Relaxed crystal structures

DyVO4 (I41/amd), relaxed in r2SCAN:
{"group": "I4_1/amd", "origin": 2, "cell": {"a": 7.122, "c": 6.27}, "sites": [["Dy", "4a", 0, 0.75, 0.125], ["V", "4b", 0, 0.25, 0.375], ["O", "16h", 0, 0.434, 0.2008]]}

DyVO4 (I41/a), relaxed in r2SCAN:
{"group": "I4_1/a", "origin": 2, "cell": {"a": 5.02, "c": 11.179}, "sites": [["Dy", "4b", 0, 0.25, 0.625], ["V", "4a", 0, 0.25, 0.125], ["O", "16f", 0.1451, 0.9961, 0.2055]]}

DyPaO4 (I41/amd), relaxed in r2SCAN:
{"group": "I4_1/amd", "origin": 2, "cell": {"a": 5.362, "c": 10.706}, "sites": [["Dy", "4a", 0, 0.75, 0.125], ["Pa", "4b", 0, 0.25, 0.375], ["O", "16f", 0.2597, 0, 0]]}

DyUO4 (I41/amd), relaxed in r2SCAN:
{"group": "I4_1/amd", "origin": 2, "cell": {"a": 5.332, "c": 10.648}, "sites": [["Dy", "4a", 0, 0.75, 0.125], ["U", "4b", 0, 0.25, 0.375], ["O", "16f", 0.2608, 0, 0]]}

DyPaO4 (P4/mmm), relaxed in r2SCAN:
{"group": "P4/mmm", "cell": {"a": 3.787, "c": 5.361}, "sites": [["Dy", "1a", 0, 0, 0], ["Pa", "1d", 0.5, 0.5, 0.5], ["O", "4i", 0, 0.5, 0.2592]]}

DyPaO4 (R-3m), relaxed in r2SCAN:
{"group": "R-3m", "cell": {"a": 3.852, "c": 18.146}, "sites": [["Dy", "3a", 0, 0, 0], ["Pa", "3b", 0, 0, 0.5], ["O", "6c", 0, 0, 0.1303], ["O", "6c", 0, 0, 0.3804]]}

DyPaO4 (P42/mmc), relaxed in r2SCAN:
{"group": "P4_2/mmc", "cell": {"a": 5.361, "c": 10.709}, "sites": [["Dy", "2e", 0, 0, 0.25], ["Dy", "2c", 0, 0.5, 0], ["Pa", "2f", 0.5, 0.5, 0.25], ["Pa", "2d", 0, 0.5, 0.5], ["O", "16r", 0.2595, 0.2497, 0.125]]}
